Relaxed structures: Ni3Au5

In Ni3Au5, one Au atom in 20 (site 1 of 3) was replaced by Pd, Ag or Cd. All runs used one cell of 32 atoms, in which the atoms and the lattice relaxed.

Ni3Au5 (Cmmm), spin-polarized, relaxed in r2SCAN:
{"group": "Cmmm", "cell": {"a": 7.385, "b": 8.154, "c": 3.984}, "sites": [["Au", "2b", 0, 0.5, 0], ["Au", "4e", 0.25, 0.25, 0], ["Au", "4h", 0.2266, 0, 0.5], ["Ni", "2a", 0, 0, 0], ["Ni", "4j", 0, 0.2544, 0.5]]}

Ni3Au5 (Cmmm), spin-polarized, relaxed in PBEsol:
{"group": "Cmmm", "cell": {"a": 7.436, "b": 7.98, "c": 3.925}, "sites": [["Au", "2b", 0, 0.5, 0], ["Au", "4e", 0.25, 0.25, 0], ["Au", "4h", 0.2284, 0, 0.5], ["Ni", "2a", 0, 0, 0], ["Ni", "4j", 0, 0.2536, 0.5]]}

Pd substituting for Au (site 1 of 3) in Ni3Au5 (Cmmm), 1 in 20, spin-polarized, relaxed in r2SCAN:
{"group": "Fmmm", "cell": {"a": 7.975, "b": 14.681, "c": 16.304}, "sites": [["Au", "4b", 0, 0, 0.5], ["Au", "8c", 0, 0.25, 0.25], ["Au", "16k", 0.25, 0.1134, 0.25], ["Au", "16m", 0, 0.1238, 0.1243], ["Au", "16m", 0, 0.1252, 0.3753], ["Au", "16o", 0.2477, 0.1351, 0], ["Ni", "8h", 0, 0.2498, 0.5], ["Ni", "8i", 0, 0, 0.2501], ["Ni", "16j", 0.25, 0.25, 0.1265], ["Ni", "16n", 0.2491, 0, 0.1221], ["Pd", "4a", 0, 0, 0]]}

Pd substituting for Au (site 1 of 3) in Ni3Au5 (Cmmm), 1 in 20, spin-polarized, relaxed in PBEsol:
{"group": "Fmmm", "cell": {"a": 7.833, "b": 14.866, "c": 15.915}, "sites": [["Au", "4b", 0, 0, 0.5], ["Au", "8c", 0, 0.25, 0.25], ["Au", "16k", 0.25, 0.1145, 0.25], ["Au", "16m", 0, 0.124, 0.1244], ["Au", "16m", 0, 0.1251, 0.3752], ["Au", "16o", 0.248, 0.134, 0], ["Ni", "8h", 0, 0.2497, 0.5], ["Ni", "8i", 0, 0, 0.2502], ["Ni", "16j", 0.25, 0.25, 0.1258], ["Ni", "16n", 0.2484, 0, 0.1227], ["Pd", "4a", 0, 0, 0]]}

Ag substituting for Au (site 1 of 3) in Ni3Au5 (Cmmm), 1 in 20, spin-polarized, relaxed in r2SCAN:
{"group": "Fmmm", "cell": {"a": 7.993, "b": 14.706, "c": 16.303}, "sites": [["Ag", "4b", 0, 0, 0.5], ["Au", "4a", 0, 0, 0], ["Au", "8c", 0, 0.25, 0.25], ["Au", "16k", 0.25, 0.1138, 0.25], ["Au", "16m", 0, 0.1245, 0.3757], ["Au", "16m", 0, 0.1262, 0.1243], ["Au", "16o", 0.2495, 0.1355, 0.5], ["Ni", "8h", 0, 0.249, 0.5], ["Ni", "8i", 0, 0, 0.2504], ["Ni", "16j", 0.25, 0.25, 0.1269], ["Ni", "16n", 0.2481, 0, 0.1239]]}

Ag substituting for Au (site 1 of 3) in Ni3Au5 (Cmmm), 1 in 20, spin-polarized, relaxed in PBEsol:
{"group": "Fmmm", "cell": {"a": 7.85, "b": 14.834, "c": 15.972}, "sites": [["Ag", "4a", 0, 0, 0], ["Au", "4b", 0, 0, 0.5], ["Au", "8c", 0, 0.25, 0.25], ["Au", "16k", 0.25, 0.1146, 0.25], ["Au", "16m", 0, 0.124, 0.1247], ["Au", "16m", 0, 0.1254, 0.3752], ["Au", "16o", 0.2494, 0.1351, 0], ["Ni", "8h", 0, 0.2493, 0], ["Ni", "8i", 0, 0, 0.2495], ["Ni", "16j", 0.25, 0.25, 0.1264], ["Ni", "16n", 0.2485, 0, 0.3761]]}

Cd substituting for Au (site 1 of 3) in Ni3Au5 (Cmmm), 1 in 20, spin-polarized, relaxed in r2SCAN:
{"group": "Fmmm", "cell": {"a": 8.002, "b": 14.703, "c": 16.327}, "sites": [["Au", "4b", 0, 0, 0.5], ["Au", "8c", 0, 0.25, 0.25], ["Au", "16k", 0.25, 0.1137, 0.25], ["Au", "16m", 0, 0.1246, 0.1246], ["Au", "16m", 0, 0.1261, 0.3755], ["Au", "16o", 0.2493, 0.1367, 0.5], ["Cd", "4a", 0, 0, 0], ["Ni", "8h", 0, 0.2486, 0], ["Ni", "8i", 0, 0, 0.2496], ["Ni", "16j", 0.25, 0.25, 0.1275], ["Ni", "16n", 0.2473, 0, 0.3763]]}

Cd substituting for Au (site 1 of 3) in Ni3Au5 (Cmmm), 1 in 20, spin-polarized, relaxed in PBEsol:
{"group": "Fmmm", "cell": {"a": 7.886, "b": 14.783, "c": 16.022}, "sites": [["Au", "4b", 0, 0, 0.5], ["Au", "8c", 0, 0.25, 0.25], ["Au", "16k", 0.25, 0.1143, 0.25], ["Au", "16m", 0, 0.1243, 0.125], ["Au", "16m", 0, 0.1254, 0.375], ["Au", "16o", 0.2493, 0.1363, 0.5], ["Cd", "4a", 0, 0, 0], ["Ni", "8h", 0, 0.2489, 0], ["Ni", "8i", 0, 0, 0.2493], ["Ni", "16j", 0.25, 0.25, 0.1273], ["Ni", "16n", 0.2476, 0, 0.3763]]}
